Relaxed structures from a DFT study of a Si vacancy near the interface of pseudomorphic Si0.75Ge0.25 on Si(001)

They can include metastable forms and reference structures, such as a clean host or a free molecule. Learned potentials proposed many of the starting structures, and made any amorphous part.

A periodic cell (Ge30Si209, charge -2), relaxed in r2SCAN:
239
Lattice="12.174 0 0 0 12.174 0 0 0 32.9198" pbc="T T T"
Si 7.917 0.599 0.692
Si 11.566 1.854 0.696
Si 3.04 3.035 0.714
Si 6.683 4.288 0.693
Ge 10.346 5.476 0.718
Si 1.831 6.687 0.712
Si 5.472 7.927 0.708
Ge 9.123 9.135 0.717
Ge 0.631 10.31 0.694
Si 4.272 11.567 0.716
Ge 0.005 0.023 2.097
Si 3.653 1.214 2.087
Ge 7.304 2.442 2.091
Si 10.962 3.63 2.115
Si 2.4 4.851 2.07
Si 6.1 6.107 2.063
Si 9.743 7.306 2.129
Si 1.223 8.479 2.117
Si 4.851 9.737 2.093
Si 8.466 10.975 2.097
Si 1.855 0.608 3.478
Si 5.461 1.795 3.473
Si 9.153 3.026 3.491
Si 0.592 4.275 3.474
Ge 4.24 5.495 3.451
Si 7.901 6.706 3.453
Si 11.57 7.893 3.491
Si 3.032 9.134 3.478
Si 6.661 10.346 3.475
Ge 10.296 11.563 3.511
Si 7.275 8.507 4.814
Si 2.448 10.969 4.84
Si 9.7 1.236 4.912
Ge 1.193 2.43 4.884
Ge 4.852 3.621 4.892
Ge 8.515 4.871 4.874
Si 12.158 6.074 4.879
Si 3.596 7.315 4.859
Si 10.952 9.703 4.852
Si 6.071 12.17 4.855
Si 7.864 0.63 6.248
Si 1.804 6.679 6.247
Ge 5.457 7.873 6.236
Ge 9.109 9.075 6.233
Ge 0.6 10.362 6.245
Si 4.242 11.608 6.22
Si 11.515 1.818 6.288
Si 3.012 3.043 6.304
Si 6.686 4.243 6.287
Si 10.357 5.463 6.281
Si 3.628 1.215 7.643
Si 7.268 2.425 7.648
Si 2.407 4.87 7.647
Si 1.181 8.492 7.611
Ge 4.851 9.778 7.627
Si 12.147 0.02 7.668
Si 10.933 3.64 7.66
Si 6.049 6.032 7.661
Si 9.683 7.244 7.659
Ge 8.503 10.967 7.653
Si 1.807 0.616 9.019
Si 5.439 1.836 9.02
Si 9.094 3.019 9.015
Si 0.591 4.255 9.021
Si 4.232 5.416 9.035
Si 7.855 6.649 9.025
Ge 11.522 7.911 9.033
Ge 2.976 9.136 9.032
Si 6.666 10.35 9.046
Si 10.347 11.568 9.053
Ge 6.054 0.011 10.436
Si 9.694 1.206 10.394
Si 1.225 2.443 10.386
Si 4.811 3.602 10.446
Si 8.45 4.826 10.38
Si 12.17 6.061 10.404
Ge 3.632 7.255 10.434
Ge 7.242 8.504 10.443
Si 10.92 9.758 10.449
Si 2.341 10.974 10.415
Si 7.909 0.619 11.814
Ge 11.561 1.789 11.761
Si 2.992 2.977 11.848
Si 6.651 4.235 11.784
Ge 10.287 5.496 11.752
Si 1.784 6.658 11.803
Si 9.089 9.159 11.81
Si 0.575 10.329 11.816
Ge 4.157 11.556 11.848
Si 5.409 7.897 11.886
Si 7.264 2.428 13.168
Ge 10.929 3.65 13.195
Si 2.426 4.849 13.161
Si 6.068 6.055 13.177
Si 9.674 7.329 13.153
Si 1.236 8.495 13.152
Si 8.461 10.965 13.19
Si 12.15 12.146 13.192
Si 3.467 1.136 13.305
Ge 4.709 9.707 13.343
Si 0.629 4.263 14.534
Si 4.25 5.461 14.539
Si 7.89 6.705 14.536
Ge 11.529 7.965 14.502
Si 10.32 11.529 14.514
Ge 5.406 1.775 14.566
Si 9.062 3.052 14.555
Si 6.654 10.354 14.589
Si 1.69 0.358 14.758
Si 2.787 9.185 14.792
Ge 9.687 1.195 15.92
Ge 1.196 2.405 15.901
Si 4.855 3.663 15.931
Si 8.518 4.893 15.908
Ge 0.048 6.104 15.923
Si 3.676 7.299 15.889
Si 7.392 8.556 15.912
Si 11.251 9.88 15.902
Si 5.908 12.087 15.995
Si 1.513 10.632 16.59
Si 9.312 9.201 17.201
Si 7.808 0.566 17.289
Si 11.551 1.824 17.328
Si 3.058 3.023 17.299
Si 6.7 4.274 17.271
Si 10.352 5.488 17.276
Si 1.912 6.713 17.317
Si 5.525 7.945 17.25
Si 3.96 11.448 17.29
Si 1.37 8.726 18.409
Si 0.217 12.091 18.416
Si 3.687 1.19 18.643
Si 7.317 2.441 18.629
Si 10.966 3.673 18.641
Si 2.471 4.861 18.644
Si 6.124 6.118 18.62
Si 9.814 7.364 18.595
Si 4.911 9.763 18.635
Si 8.597 10.958 18.609
Si 11.712 8.014 19.846
Si 10.511 11.574 19.852
Si 1.836 0.639 19.973
Si 5.505 1.835 19.992
Si 9.153 3.05 19.987
Si 0.635 4.279 19.992
Si 4.303 5.491 19.992
Si 7.975 6.731 19.959
Si 3.09 9.126 19.972
Si 6.764 10.35 19.968
Si 6.142 0.003 21.332
Si 9.824 1.195 21.278
Si 8.56 4.896 21.33
Si 0.059 6.166 21.277
Si 3.688 7.318 21.35
Si 7.35 8.533 21.342
Si 11.025 9.764 21.277
Si 2.478 10.974 21.316
Si 1.247 2.451 21.351
Si 4.909 3.666 21.352
Si 7.987 0.609 22.665
Si 11.596 1.841 22.697
Si 3.075 3.062 22.706
Si 6.739 4.282 22.702
Si 10.406 5.523 22.659
Si 1.86 6.712 22.699
Si 5.52 7.923 22.702
Si 9.198 9.149 22.667
Si 0.652 10.365 22.681
Si 4.301 11.576 22.687
Si 7.359 2.438 24.038
Si 10.991 3.683 24.039
Si 9.782 7.324 24.046
Si 8.571 10.964 24.046
Si 0.034 0.01 24.055
Si 3.69 1.227 24.055
Si 2.462 4.886 24.066
Si 6.123 6.101 24.07
Si 1.249 8.541 24.056
Si 4.905 9.753 24.058
Si 1.859 0.62 25.419
Si 5.522 1.835 25.407
Si 9.168 3.064 25.412
Si 0.635 4.273 25.423
Si 4.29 5.492 25.426
Si 7.955 6.711 25.419
Si 11.599 7.926 25.423
Si 3.075 9.145 25.42
Si 6.736 10.359 25.413
Si 10.384 11.577 25.423
Si 6.117 0.009 26.779
Si 9.769 1.234 26.783
Si 1.242 2.445 26.786
Si 4.899 3.657 26.778
Si 8.547 4.879 26.785
Si 0.023 6.097 26.79
Si 3.676 7.317 26.787
Si 7.335 8.533 26.783
Si 10.982 9.749 26.79
Si 2.461 10.968 26.786
Si 7.936 0.621 28.147
Si 3.071 3.052 28.147
Si 6.716 4.268 28.149
Si 5.504 7.921 28.145
Si 4.286 11.576 28.149
Si 11.591 1.837 28.155
Si 10.368 5.483 28.154
Si 1.849 6.706 28.152
Si 9.154 9.142 28.155
Si 0.635 10.357 28.152
Si 0.02 0.007 29.517
Si 3.669 1.226 29.518
Si 7.315 2.439 29.518
Si 10.972 3.658 29.526
Si 2.454 4.877 29.514
Si 6.095 6.091 29.513
Si 9.748 7.307 29.515
Si 1.236 8.53 29.518
Si 4.89 9.743 29.509
Si 8.538 10.969 29.518
Si 1.842 0.614 30.885
Si 5.488 1.833 30.892
Si 9.137 3.044 30.885
Si 0.63 4.268 30.884
Si 4.269 5.485 30.889
Si 7.915 6.701 30.876
Si 11.576 7.913 30.872
Si 3.068 9.131 30.88
Si 6.706 10.357 30.88
Si 10.365 11.578 30.88
Si 8.5 4.869 32.236
Si 0.024 6.098 32.244
Si 7.281 8.518 32.239
Si 10.958 9.737 32.22
Si 2.478 10.962 32.238
Si 6.092 0 32.255
Si 9.747 1.22 32.258
Si 1.225 2.439 32.253
Si 4.862 3.657 32.261
Si 3.655 7.307 32.263

A periodic cell (Ge30Si209, charge -2), relaxed in r2SCAN:
239
Lattice="12.174 0 0 0 12.174 0 0 0 32.9198" pbc="T T T"
Si 7.913 0.601 0.69
Si 11.562 1.856 0.696
Si 3.037 3.035 0.714
Si 6.68 4.289 0.692
Ge 10.344 5.478 0.715
Si 1.831 6.686 0.71
Si 5.47 7.928 0.708
Ge 9.121 9.138 0.715
Ge 0.628 10.312 0.693
Si 4.268 11.567 0.717
Ge 0.012 0.031 2.096
Si 3.658 1.221 2.089
Ge 7.308 2.449 2.091
Si 10.966 3.639 2.113
Si 2.405 4.856 2.07
Si 6.105 6.113 2.063
Si 9.75 7.314 2.125
Si 1.23 8.485 2.114
Si 4.858 9.744 2.095
Si 8.473 10.985 2.095
Si 7.908 6.724 3.449
Si 1.86 0.625 3.481
Si 5.465 1.812 3.476
Si 9.158 3.045 3.491
Si 0.597 4.29 3.473
Ge 4.246 5.51 3.451
Si 11.577 7.91 3.486
Si 3.037 9.149 3.477
Si 6.669 10.369 3.475
Ge 10.303 11.584 3.511
Si 7.293 8.534 4.808
Si 10.971 9.727 4.846
Si 2.463 10.99 4.841
Si 6.087 0.023 4.86
Si 9.717 1.264 4.913
Ge 1.204 2.454 4.888
Ge 4.864 3.643 4.896
Ge 8.526 4.896 4.873
Si 12.171 6.096 4.874
Si 3.609 7.336 4.857
Si 1.814 6.709 6.244
Ge 5.474 7.911 6.225
Ge 9.13 9.107 6.225
Ge 0.614 10.393 6.244
Si 4.256 11.639 6.222
Si 7.884 0.67 6.252
Si 11.527 1.856 6.297
Si 3.021 3.077 6.308
Si 6.698 4.279 6.289
Si 10.371 5.495 6.278
Si 3.647 1.252 7.642
Si 1.202 8.526 7.608
Ge 4.875 9.812 7.627
Ge 8.535 11.003 7.642
Si 12.168 0.057 7.668
Si 7.301 2.474 7.655
Si 10.951 3.687 7.672
Si 2.417 4.91 7.652
Si 6.07 6.084 7.654
Si 9.71 7.281 7.653
Si 1.825 0.665 9.02
Si 5.465 1.887 9.006
Si 9.12 3.082 9.043
Si 0.603 4.311 9.043
Si 4.245 5.491 9.021
Si 7.885 6.691 9.015
Ge 11.547 7.954 9.033
Ge 2.994 9.18 9.031
Si 6.704 10.385 9.03
Si 10.369 11.613 9.055
Ge 6.104 0.057 10.401
Si 9.728 1.256 10.403
Si 1.242 2.491 10.393
Si 4.856 3.687 10.402
Si 8.487 4.906 10.412
Si 0.018 6.128 10.435
Ge 7.286 8.541 10.43
Si 10.946 9.801 10.446
Si 2.364 11.022 10.409
Ge 3.638 7.313 10.454
Si 7.937 0.665 11.808
Ge 11.584 1.838 11.791
Si 3.038 3.102 11.786
Si 6.669 4.304 11.783
Ge 10.321 5.592 11.812
Si 9.126 9.196 11.81
Si 0.594 10.39 11.815
Ge 4.212 11.612 11.794
Si 1.789 6.745 11.859
Si 5.456 7.935 11.863
Si 7.309 2.494 13.146
Si 12.172 0.003 13.218
Si 3.602 1.281 13.164
Ge 10.954 3.714 13.215
Si 2.436 4.915 13.179
Si 6.075 6.107 13.196
Si 9.723 7.439 13.245
Si 1.215 8.6 13.217
Si 8.513 11.005 13.167
Ge 4.802 9.769 13.279
Ge 5.468 1.862 14.545
Si 1.843 0.615 14.552
Si 9.081 3.104 14.552
Si 0.641 4.33 14.564
Si 4.236 5.541 14.572
Si 7.899 6.736 14.555
Si 6.718 10.386 14.565
Si 10.321 11.571 14.55
Ge 11.554 8.13 14.687
Si 2.916 9.256 14.712
Si 6.087 0.001 15.937
Ge 9.732 1.257 15.908
Ge 1.201 2.459 15.922
Si 4.852 3.716 15.939
Si 8.513 4.911 15.922
Si 7.295 8.545 15.921
Ge 0.013 6.152 15.971
Si 3.6 7.369 15.951
Si 2.224 11.09 16.139
Si 11.012 10.019 16.178
Si 7.904 0.576 17.3
Si 11.658 1.528 17.304
Si 3.051 3.089 17.307
Si 6.698 4.275 17.283
Si 10.355 5.392 17.308
Si 5.463 7.942 17.279
Si 9.127 9.122 17.274
Si 4.239 11.592 17.256
Si 1.799 6.873 17.382
Si 0.277 11.296 17.97
Si 3.659 1.224 18.649
Si 7.313 2.422 18.632
Si 11.01 3.479 18.59
Si 2.415 4.941 18.646
Si 6.084 6.101 18.637
Si 9.764 7.271 18.636
Si 4.833 9.758 18.643
Si 1.116 8.818 18.658
Si 8.516 10.912 18.668
Si 1.753 0.391 19.765
Si 10.533 11.426 19.775
Si 5.493 1.811 19.994
Si 9.173 2.973 19.972
Si 0.614 4.187 19.971
Si 4.266 5.466 20.002
Si 7.93 6.672 19.989
Si 11.596 7.876 20
Si 3.021 9.105 20.01
Si 6.676 10.323 19.997
Si 9.83 1.076 21.22
Si 1.22 2.269 21.209
Si 4.876 3.625 21.348
Si 8.543 4.817 21.325
Si 0.004 6.022 21.331
Si 10.942 9.699 21.333
Si 2.46 10.951 21.337
Si 3.659 7.284 21.357
Si 7.306 8.495 21.355
Si 6.098 12.152 21.355
Si 7.983 0.552 22.644
Si 11.585 1.76 22.64
Si 3.017 2.958 22.636
Si 6.714 4.223 22.697
Si 10.356 5.434 22.701
Si 1.825 6.649 22.696
Si 5.486 7.879 22.717
Si 9.137 9.098 22.713
Si 0.616 10.313 22.676
Si 4.272 11.542 22.715
Si 7.345 2.379 24.027
Si 10.972 3.589 24.029
Si 2.432 4.799 24.024
Si 1.219 8.489 24.05
Si 0.01 12.135 24.046
Si 3.66 1.192 24.061
Si 6.103 6.047 24.066
Si 9.744 7.264 24.063
Si 4.88 9.712 24.07
Si 8.53 10.926 24.066
Si 1.829 0.581 25.418
Si 5.503 1.795 25.402
Si 9.149 3.003 25.411
Si 0.612 4.219 25.406
Si 4.259 5.427 25.4
Si 7.923 6.66 25.433
Si 11.571 7.883 25.421
Si 3.045 9.099 25.418
Si 6.704 10.323 25.431
Si 10.36 11.539 25.423
Si 9.748 1.189 26.792
Si 1.224 2.407 26.786
Si 4.887 3.618 26.775
Si 8.534 4.829 26.784
Si 0.006 6.052 26.777
Si 3.655 7.264 26.767
Si 7.315 8.494 26.789
Si 10.963 9.712 26.787
Si 2.439 10.93 26.783
Si 6.09 12.151 26.788
Si 3.056 3.021 28.143
Si 6.702 4.235 28.149
Si 10.354 5.45 28.149
Si 1.832 6.671 28.142
Si 5.479 7.884 28.137
Si 7.914 0.59 28.153
Si 11.572 1.809 28.157
Si 9.137 9.112 28.155
Si 0.615 10.328 28.15
Si 4.261 11.547 28.151
Si 3.655 1.203 29.52
Si 7.303 2.414 29.522
Si 10.963 3.635 29.527
Si 2.446 4.852 29.509
Si 6.086 6.065 29.51
Si 9.741 7.281 29.511
Si 1.226 8.503 29.511
Si 4.875 9.714 29.503
Si 8.524 10.942 29.52
Si 0.009 12.157 29.517
Si 1.829 0.6 30.887
Si 5.475 1.817 30.894
Si 9.127 3.031 30.886
Si 0.622 4.254 30.882
Si 4.261 5.47 30.887
Si 7.906 6.686 30.873
Si 11.568 7.897 30.868
Si 3.055 9.114 30.878
Si 6.691 10.337 30.877
Si 10.353 11.564 30.879
Si 8.497 4.86 32.235
Si 0.024 6.09 32.242
Si 7.278 8.508 32.238
Si 10.956 9.728 32.217
Si 2.475 10.952 32.236
Si 9.744 1.212 32.258
Si 1.222 2.431 32.253
Si 4.859 3.647 32.261
Si 3.653 7.297 32.261
Si 6.087 12.163 32.255

A periodic cell (Ge30Si209, charge -2), relaxed in r2SCAN:
239
Lattice="12.174 0 0 0 12.174 0 0 0 32.9198" pbc="T T T"
Si 7.914 0.597 0.689
Si 11.562 1.852 0.694
Si 3.037 3.03 0.711
Si 6.68 4.285 0.692
Ge 10.344 5.473 0.717
Si 1.83 6.682 0.712
Si 5.471 7.924 0.708
Ge 9.123 9.134 0.715
Ge 0.629 10.307 0.692
Si 4.269 11.563 0.716
Ge 0.014 0.022 2.094
Si 3.66 1.211 2.087
Ge 7.311 2.439 2.09
Si 10.971 3.628 2.114
Si 2.41 4.845 2.069
Si 6.108 6.104 2.063
Si 9.752 7.304 2.127
Si 1.231 8.475 2.115
Si 4.858 9.733 2.094
Si 8.473 10.973 2.095
Si 1.868 0.596 3.478
Si 5.473 1.784 3.473
Si 9.166 3.017 3.489
Si 0.61 4.26 3.473
Ge 4.255 5.482 3.453
Si 7.916 6.697 3.451
Si 11.585 7.88 3.489
Si 3.044 9.121 3.479
Si 6.674 10.338 3.474
Ge 10.311 11.555 3.508
Si 7.298 8.498 4.811
Si 10.977 9.694 4.845
Si 2.47 10.958 4.841
Si 9.726 1.229 4.909
Ge 1.219 2.417 4.888
Ge 4.877 3.609 4.897
Ge 8.539 4.862 4.873
Si 0.012 6.059 4.874
Si 3.617 7.301 4.862
Si 6.092 12.16 4.856
Si 7.896 0.616 6.242
Ge 5.486 7.857 6.234
Ge 9.142 9.057 6.224
Ge 0.627 10.341 6.244
Si 4.268 11.589 6.223
Si 11.544 1.8 6.29
Si 3.043 3.021 6.311
Si 6.718 4.227 6.289
Si 10.394 5.438 6.274
Si 1.831 6.654 6.252
Si 7.318 2.41 7.649
Si 9.734 7.222 7.641
Si 1.217 8.47 7.61
Ge 4.887 9.76 7.629
Ge 8.547 10.951 7.64
Si 0.009 0 7.667
Si 3.672 1.193 7.653
Si 10.971 3.62 7.667
Si 2.438 4.843 7.658
Si 6.085 6.02 7.659
Si 1.844 0.592 9.02
Si 5.5 1.813 9.021
Si 9.145 2.987 9.03
Si 0.626 4.222 9.042
Si 4.27 5.396 9.034
Si 7.918 6.617 9
Ge 11.566 7.881 9.033
Ge 3.015 9.106 9.033
Si 6.72 10.327 9.03
Si 10.389 11.54 9.052
Si 9.756 1.168 10.414
Si 1.261 2.401 10.409
Si 4.87 3.586 10.437
Si 8.5 4.805 10.376
Si 0.036 6.037 10.418
Ge 3.666 7.227 10.444
Ge 7.33 8.474 10.4
Si 10.97 9.728 10.445
Si 2.389 10.949 10.409
Ge 6.149 12.164 10.431
Ge 11.612 1.724 11.814
Si 3.047 2.973 11.829
Si 6.709 4.209 11.781
Ge 10.329 5.462 11.766
Si 1.816 6.631 11.835
Si 5.516 7.838 11.816
Si 9.151 9.124 11.81
Si 0.625 10.295 11.814
Ge 4.236 11.545 11.795
Si 7.999 0.567 11.857
Si 3.59 1.144 13.247
Si 7.344 2.409 13.165
Ge 10.97 3.61 13.207
Si 2.452 4.808 13.185
Si 6.108 6.021 13.175
Si 9.71 7.298 13.16
Si 1.252 8.481 13.177
Ge 4.899 9.679 13.197
Si 8.61 10.911 13.248
Si 0.04 12.058 13.255
Si 4.274 5.449 14.541
Si 7.914 6.669 14.545
Ge 11.543 7.905 14.546
Ge 5.485 1.799 14.551
Si 9.122 3.01 14.582
Si 0.656 4.186 14.564
Si 3.051 9.093 14.581
Si 6.747 10.331 14.566
Si 1.838 0.397 14.682
Si 10.46 11.403 14.68
Si 4.872 3.661 15.933
Si 8.533 4.853 15.925
Ge 0.052 6.03 15.935
Si 3.64 7.263 15.903
Si 7.309 8.498 15.917
Si 6.103 12.132 15.938
Ge 9.776 1.147 15.951
Ge 1.239 2.335 15.957
Si 2.357 10.712 16.145
Si 11.155 9.623 16.172
Si 7.9 0.571 17.315
Si 3.046 3.124 17.313
Si 6.696 4.274 17.282
Si 10.353 5.426 17.302
Si 1.762 6.999 17.294
Si 5.456 7.935 17.26
Si 9.139 9.089 17.265
Si 4.253 11.564 17.262
Si 11.624 1.647 17.386
Si 0.921 9.431 17.975
Si 3.635 1.244 18.634
Si 7.299 2.435 18.639
Si 10.979 3.574 18.645
Si 2.381 5.041 18.586
Si 6.069 6.115 18.628
Si 4.86 9.77 18.65
Si 9.74 7.29 18.653
Si 8.544 10.924 18.655
Si 0.101 11.874 18.67
Si 11.639 8.135 19.768
Si 2.848 9.274 19.772
Si 1.799 0.647 20.002
Si 5.459 1.854 19.993
Si 9.123 3.055 20
Si 0.601 4.341 19.969
Si 4.215 5.549 19.97
Si 7.895 6.714 19.99
Si 6.695 10.361 19.995
Si 10.362 11.587 20.014
Si 12.167 6.255 21.21
Si 3.552 7.446 21.216
Si 1.211 2.504 21.328
Si 4.843 3.708 21.328
Si 8.511 4.897 21.344
Si 10.925 9.745 21.341
Si 2.447 10.998 21.335
Si 6.081 0.024 21.351
Si 9.726 1.237 21.357
Si 7.287 8.541 21.357
Si 10.369 5.566 22.634
Si 1.801 6.763 22.642
Si 5.401 7.965 22.642
Si 7.901 0.638 22.716
Si 11.562 1.875 22.692
Si 3.03 3.089 22.701
Si 6.675 4.297 22.696
Si 9.113 9.155 22.718
Si 0.596 10.385 22.677
Si 4.252 11.599 22.713
Si 12.167 0.036 24.049
Si 10.954 3.724 24.023
Si 2.414 4.935 24.029
Si 6.043 6.14 24.027
Si 1.202 8.563 24.047
Si 3.643 1.258 24.062
Si 7.284 2.471 24.064
Si 9.726 7.33 24.062
Si 4.858 9.769 24.062
Si 8.507 10.984 24.075
Si 1.815 0.642 25.42
Si 5.465 1.859 25.432
Si 9.127 3.092 25.399
Si 0.6 4.306 25.406
Si 4.238 5.516 25.409
Si 7.884 6.724 25.403
Si 11.556 7.944 25.419
Si 3.028 9.16 25.419
Si 6.681 10.37 25.431
Si 10.343 11.6 25.422
Si 6.072 0.025 26.79
Si 9.732 1.26 26.775
Si 1.207 2.474 26.776
Si 4.852 3.688 26.781
Si 8.498 4.899 26.776
Si 12.163 6.118 26.786
Si 3.64 7.335 26.783
Si 7.298 8.543 26.787
Si 10.95 9.769 26.786
Si 2.425 10.987 26.784
Si 7.906 0.634 28.143
Si 11.559 1.857 28.146
Si 3.033 3.07 28.149
Si 6.68 4.28 28.149
Si 10.331 5.498 28.142
Si 5.471 7.929 28.146
Si 0.605 10.37 28.15
Si 1.819 6.719 28.151
Si 9.125 9.152 28.15
Si 4.249 11.587 28.156
Si 12.171 0.024 29.51
Si 3.642 1.241 29.518
Si 7.29 2.45 29.516
Si 10.945 3.675 29.519
Si 2.428 4.892 29.516
Si 6.072 6.101 29.516
Si 9.728 7.319 29.512
Si 1.215 8.543 29.517
Si 4.867 9.752 29.51
Si 8.516 10.98 29.513
Si 1.822 0.621 30.884
Si 5.469 1.837 30.891
Si 9.118 3.05 30.881
Si 0.608 4.276 30.881
Si 4.252 5.489 30.89
Si 7.9 6.707 30.875
Si 11.56 7.918 30.87
Si 3.051 9.135 30.881
Si 6.69 10.361 30.877
Si 10.348 11.584 30.875
Si 8.493 4.873 32.235
Si 0.016 6.105 32.244
Si 7.274 8.524 32.238
Si 10.951 9.744 32.217
Si 2.469 10.968 32.236
Si 6.083 0.004 32.254
Si 9.738 1.226 32.254
Si 1.214 2.446 32.251
Si 4.854 3.66 32.26
Si 3.648 7.311 32.264

A periodic cell (Ge30Si209, charge -1, net moment 1 μB), relaxed in r2SCAN:
239
Lattice="12.174 0 0 0 12.174 0 0 0 32.9198" pbc="T T T"
Si 7.915 0.599 0.693
Si 11.563 1.854 0.697
Si 3.038 3.034 0.715
Si 6.68 4.288 0.694
Ge 10.343 5.476 0.719
Si 1.829 6.686 0.713
Si 5.471 7.928 0.709
Ge 9.121 9.135 0.718
Ge 0.629 10.31 0.695
Si 4.27 11.567 0.718
Ge 0.006 0.024 2.096
Si 3.655 1.215 2.087
Ge 7.305 2.442 2.09
Si 10.963 3.632 2.113
Si 2.401 4.851 2.069
Si 6.101 6.108 2.062
Si 9.745 7.308 2.127
Si 1.225 8.48 2.116
Si 4.852 9.738 2.094
Si 8.467 10.976 2.096
Ge 4.243 5.495 3.449
Si 7.904 6.708 3.449
Si 1.857 0.609 3.476
Si 5.463 1.795 3.471
Si 9.155 3.027 3.488
Si 0.594 4.275 3.47
Si 11.572 7.894 3.487
Si 3.034 9.134 3.476
Si 6.664 10.348 3.474
Ge 10.299 11.565 3.508
Si 7.281 8.509 4.809
Si 10.959 9.705 4.846
Si 2.454 10.971 4.837
Si 6.077 -0.001 4.853
Si 9.706 1.239 4.907
Ge 1.198 2.432 4.879
Ge 4.858 3.622 4.889
Ge 8.52 4.873 4.868
Si 12.164 6.075 4.872
Si 3.602 7.316 4.854
Si 7.872 0.634 6.243
Si 1.81 6.68 6.24
Ge 5.465 7.873 6.229
Ge 9.118 9.077 6.224
Ge 0.606 10.363 6.238
Si 4.248 11.609 6.216
Si 11.522 1.82 6.282
Si 3.017 3.045 6.296
Si 6.694 4.245 6.28
Si 10.364 5.463 6.272
Si 3.636 1.218 7.634
Si 7.282 2.431 7.644
Si 2.415 4.872 7.639
Si 9.695 7.245 7.646
Si 1.19 8.493 7.601
Ge 4.862 9.778 7.619
Ge 8.515 10.969 7.641
Si 12.156 0.022 7.659
Si 10.941 3.643 7.653
Si 6.059 6.035 7.653
Si 1.816 0.619 9.008
Si 5.449 1.844 9.005
Si 9.109 3.025 9.014
Si 0.599 4.257 9.013
Si 4.241 5.419 9.023
Si 7.872 6.647 9.012
Ge 11.534 7.91 9.022
Ge 2.986 9.135 9.021
Si 6.681 10.349 9.032
Si 10.357 11.57 9.043
Ge 6.075 0.018 10.41
Si 9.71 1.208 10.388
Si 1.236 2.446 10.374
Si 4.827 3.611 10.432
Si 8.467 4.834 10.379
Si 0.004 6.063 10.396
Ge 3.641 7.255 10.424
Ge 7.266 8.502 10.422
Si 10.929 9.756 10.432
Si 2.353 10.974 10.398
Si 7.919 0.626 11.8
Ge 11.576 1.799 11.755
Si 3.005 2.989 11.827
Si 6.665 4.243 11.774
Ge 10.304 5.508 11.757
Si 1.794 6.647 11.796
Si 9.107 9.159 11.8
Si 0.584 10.331 11.795
Ge 4.18 11.563 11.812
Si 5.439 7.882 11.855
Si 1.225 8.489 13.126
Si 7.278 2.436 13.153
Ge 10.938 3.654 13.193
Si 2.432 4.843 13.163
Si 6.087 6.057 13.175
Si 9.696 7.346 13.163
Si 8.475 10.97 13.164
Si 12.151 12.141 13.173
Si 3.509 1.15 13.263
Ge 4.783 9.713 13.278
Si 9.066 3.064 14.547
Si 0.636 4.25 14.541
Si 4.264 5.451 14.53
Si 7.906 6.713 14.538
Ge 11.551 7.99 14.534
Si 10.317 11.539 14.5
Ge 5.425 1.786 14.552
Si 6.688 10.353 14.576
Si 1.726 0.378 14.69
Si 2.892 9.099 14.671
Ge 9.667 1.197 15.903
Ge 1.202 2.378 15.912
Si 4.859 3.658 15.93
Si 8.521 4.896 15.91
Ge 0.057 6.102 15.932
Si 3.698 7.271 15.903
Si 7.411 8.562 15.915
Si 11.269 9.944 15.918
Si 5.942 12.094 15.964
Si 1.86 10.6 16.273
Si 9.33 9.218 17.212
Si 7.808 0.571 17.295
Si 11.522 1.822 17.308
Si 3.055 3.029 17.297
Si 6.7 4.273 17.271
Si 10.352 5.492 17.28
Si 1.909 6.735 17.326
Si 5.543 7.939 17.254
Si 4.021 11.443 17.271
Si 1.385 8.766 18.418
Si 0.016 0.013 18.623
Si 3.652 1.177 18.625
Si 7.297 2.438 18.633
Si 10.954 3.671 18.646
Si 2.466 4.87 18.646
Si 6.126 6.112 18.626
Si 9.818 7.37 18.6
Si 4.897 9.739 18.643
Si 8.558 10.953 18.621
Si 11.713 8.029 19.845
Si 1.829 0.609 19.99
Si 5.478 1.817 19.988
Si 9.133 3.05 19.993
Si 0.628 4.278 19.991
Si 4.299 5.487 19.996
Si 7.973 6.734 19.963
Si 3.084 9.11 19.995
Si 6.735 10.347 19.98
Si 10.377 11.579 19.978
Si 6.117 -0.001 21.344
Si 9.76 1.229 21.349
Si 4.892 3.653 21.35
Si 8.549 4.898 21.335
Si 0.05 6.169 21.279
Si 7.334 8.528 21.35
Si 11.002 9.745 21.313
Si 2.466 10.953 21.341
Si 1.23 2.446 21.353
Si 3.686 7.303 21.366
Si 7.936 0.614 22.71
Si 11.583 1.839 22.713
Si 3.061 3.055 22.712
Si 6.723 4.274 22.703
Si 10.397 5.521 22.664
Si 1.849 6.706 22.706
Si 5.511 7.916 22.717
Si 9.174 9.137 22.69
Si 0.634 10.359 22.701
Si 4.285 11.572 22.705
Si 10.982 3.685 24.049
Si 0.02 0.008 24.07
Si 3.675 1.225 24.068
Si 7.329 2.446 24.067
Si 2.448 4.88 24.072
Si 6.111 6.091 24.077
Si 9.766 7.313 24.061
Si 1.237 8.533 24.068
Si 4.893 9.746 24.07
Si 8.552 10.959 24.063
Si 1.845 0.619 25.431
Si 5.499 1.837 25.429
Si 9.157 3.062 25.421
Si 0.625 4.272 25.434
Si 4.277 5.487 25.432
Si 7.941 6.7 25.431
Si 11.585 7.922 25.432
Si 3.063 9.14 25.431
Si 6.721 10.353 25.427
Si 10.369 11.574 25.435
Si 6.104 0.006 26.79
Si 9.758 1.232 26.791
Si 1.231 2.443 26.796
Si 4.882 3.659 26.794
Si 8.537 4.873 26.798
Si 0.013 6.095 26.799
Si 3.666 7.312 26.794
Si 7.324 8.526 26.792
Si 10.972 9.746 26.798
Si 2.451 10.965 26.794
Si 7.926 0.619 28.154
Si 11.58 1.835 28.162
Si 3.057 3.052 28.159
Si 6.706 4.265 28.159
Si 10.359 5.48 28.162
Si 1.84 6.704 28.159
Si 5.494 7.916 28.152
Si 9.144 9.138 28.161
Si 0.625 10.355 28.158
Si 4.275 11.573 28.157
Si 0.013 0.005 29.522
Si 3.661 1.225 29.525
Si 7.307 2.437 29.525
Si 10.965 3.657 29.533
Si 2.445 4.877 29.523
Si 6.088 6.089 29.521
Si 9.742 7.306 29.521
Si 1.23 8.529 29.524
Si 4.882 9.74 29.514
Si 8.531 10.967 29.522
Si 1.835 0.613 30.89
Si 5.481 1.831 30.897
Si 9.131 3.043 30.89
Si 0.623 4.268 30.89
Si 4.263 5.484 30.895
Si 7.909 6.7 30.881
Si 11.57 7.912 30.876
Si 3.062 9.13 30.885
Si 6.7 10.355 30.883
Si 10.358 11.576 30.883
Si 8.497 4.869 32.239
Si 0.02 6.099 32.247
Si 7.278 8.519 32.241
Si 10.955 9.737 32.222
Si 2.475 10.962 32.241
Si 6.088 -0.001 32.258
Si 9.744 1.219 32.26
Si 1.222 2.438 32.256
Si 4.859 3.656 32.264
Si 3.652 7.307 32.266
